Relaxed crystal structures

Cs2CuInBr6 (Fm-3m), relaxed in PBE0:
{"group": "Fm-3m", "cell": {"a": 10.87}, "sites": [["Cs", "8c", 0.25, 0.25, 0.25], ["Cu", "4a", 0, 0, 0], ["In", "4b", 0.5, 0.5, 0.5], ["Br", "24e", 0.2511, 0, 0]]}

Cs2AuInBr6 (I4/mmm), relaxed in r2SCAN+rVV10:
{"group": "I4/mmm", "cell": {"a": 7.978, "c": 10.684}, "sites": [["Cs", "4d", 0, 0.5, 0.25], ["In", "2a", 0, 0, 0], ["Au", "2b", 0, 0, 0.5], ["Br", "8h", 0.2337, 0.2337, 0], ["Br", "4e", 0, 0, 0.2663]]}

Cs2AgCuBr6 (I4/mmm), relaxed in r2SCAN+rVV10:
{"group": "I4/mmm", "cell": {"a": 7.463, "c": 10.696}, "sites": [["Cs", "4d", 0, 0.5, 0.25], ["Ag", "2a", 0, 0, 0], ["Cu", "2b", 0, 0, 0.5], ["Br", "8h", 0.2472, 0.2472, 0], ["Br", "4e", 0, 0, 0.2771]]}

Cs2SnGeBr6 (Fm-3m), relaxed in r2SCAN+rVV10:
{"group": "Fm-3m", "cell": {"a": 11.257}, "sites": [["Cs", "8c", 0.25, 0.25, 0.25], ["Ge", "4a", 0, 0, 0], ["Sn", "4b", 0.5, 0.5, 0.5], ["Br", "24e", 0.244, 0, 0]]}
